Relaxed structures from a DFT study of a free-standing (11-20) film of 10 cation layers cut from wurtzite (P63mc) AlN; with 1 HCl taken up on each face per 27 Å² cell

They can include metastable forms, forms that only their symmetry keeps from distorting, and reference structures, such as a clean host or a free molecule. Many lattices were held, and may come from another functional. Learned potentials proposed many of the starting structures, and made any amorphous part.

A film (20 Al, 2 Cl, 2 H and 20 N atoms), relaxed in r2SCAN+rVV10:
44
Lattice="4.9695 0 0 0 5.3723 0 0 0 31.7" pbc="T T F"
Cl 1.876 4.537 6.984
H 4.724 4.017 8.049
Al 2.453 3.574 8.822
N 4.339 3.579 8.894
N 1.875 1.868 8.961
Al 0.122 1.901 9.065
Al 2.473 0.917 10.386
N 4.369 0.902 10.42
Al 0.023 4.511 10.432
N 1.901 4.501 10.403
Al 2.482 3.581 11.949
Al 0.015 1.794 11.995
N 1.905 1.787 11.992
N 4.388 3.583 11.953
Al 2.49 0.887 13.524
N 4.387 0.885 13.524
Al 0.008 4.468 13.521
N 1.904 4.467 13.518
Al 0.008 1.779 15.076
N 1.903 1.778 15.079
Al 2.49 3.569 15.07
N 4.389 3.57 15.071
Al 2.493 0.88 16.623
N 4.388 0.881 16.62
Al 0.005 4.462 16.629
N 1.904 4.461 16.629
Al 0.004 1.772 18.175
N 1.902 1.773 18.176
Al 2.492 3.563 18.178
N 4.388 3.564 18.181
Al 2.498 0.864 19.705
N 4.388 0.871 19.707
N 1.902 4.447 19.746
Al 4.966 4.449 19.75
Al 4.955 1.74 21.313
N 1.883 1.755 21.279
Al 2.506 3.518 21.268
N 4.384 3.528 21.297
Al 2.604 0.756 22.635
N 4.357 0.79 22.738
N 1.853 4.45 22.806
Al 4.936 4.455 22.878
H 2.237 4.012 23.651
Cl 4.359 3.493 24.716

A film (20 Al, 2 Cl, 2 H and 20 N atoms), relaxed in r2SCAN+rVV10:
44
Lattice="4.9695 0 0 0 5.3723 0 0 0 31.7" pbc="T T F"
Cl 4.345 0.823 6.977
H 2.224 1.343 8.044
Al 4.921 1.785 8.815
N 1.837 1.781 8.888
N 4.342 3.492 8.956
Al 2.589 3.459 9.061
Al 2.489 0.849 10.426
N 4.367 0.858 10.396
Al 4.938 4.443 10.381
N 1.865 4.458 10.416
N 1.881 1.778 11.947
Al 4.945 1.779 11.941
Al 2.478 3.567 11.991
N 4.368 3.573 11.986
Al 2.469 0.892 13.515
N 4.365 0.893 13.508
N 1.879 4.475 13.521
Al 4.951 4.474 13.518
N 1.879 1.79 15.065
Al 4.95 1.791 15.059
Al 2.468 3.581 15.074
N 4.363 3.581 15.071
Al 2.467 0.897 16.622
N 4.364 0.897 16.609
N 1.877 4.478 16.624
Al 4.949 4.479 16.615
N 1.88 1.789 18.178
Al 4.952 1.789 18.163
Al 2.462 3.58 18.174
N 4.359 3.579 18.162
Al 2.471 0.897 19.744
N 4.367 0.897 19.7
N 1.874 4.473 19.737
Al 4.945 4.482 19.693
N 1.87 1.784 21.301
Al 4.947 1.771 21.302
Al 2.472 3.551 21.266
N 4.356 3.556 21.259
Al 0.029 4.625 22.6
N 4.312 0.849 22.731
N 1.85 4.504 22.797
Al 2.52 0.935 22.886
H 2.079 3.965 23.641
Cl 1.942 1.906 24.723

A film (20 Al, 2 Cl, 2 H and 20 N atoms), relaxed in r2SCAN+rVV10:
44
Lattice="4.9695 0 0 0 5.3723 0 0 0 31.8" pbc="T T F"
Cl 1.951 4.589 7.023
H 2.091 1.276 8.104
N 1.863 1.816 8.948
Al 2.533 3.619 8.859
N 4.324 3.534 9.012
Al 0.042 1.938 9.145
N 1.883 4.469 10.443
Al 4.96 4.455 10.441
Al 2.485 0.863 10.479
N 4.369 0.868 10.485
N 1.887 1.785 12.009
Al 2.485 3.582 12
N 4.38 3.581 12.042
Al 4.958 1.794 12.051
Al 2.475 0.892 13.573
N 4.372 0.891 13.582
N 1.893 4.474 13.565
Al 4.966 4.473 13.577
N 1.89 1.79 15.124
Al 4.963 1.792 15.128
Al 2.48 3.582 15.12
N 4.376 3.581 15.129
Al 2.48 0.896 16.68
N 4.376 0.895 16.672
N 1.89 4.476 16.677
Al 4.963 4.478 16.672
N 1.893 1.788 18.236
Al 4.966 1.787 18.224
Al 2.476 3.578 18.228
N 4.372 3.578 18.219
Al 4.959 4.48 19.75
Al 2.485 0.896 19.801
N 4.381 0.895 19.759
N 1.887 4.471 19.792
Al 2.485 3.549 21.322
N 4.369 3.554 21.315
N 1.883 1.783 21.358
Al 4.96 1.769 21.359
Al 0.042 4.624 22.656
N 4.325 0.848 22.788
Al 2.533 0.933 22.942
N 1.863 4.503 22.852
H 2.091 3.963 23.696
Cl 1.953 1.905 24.777
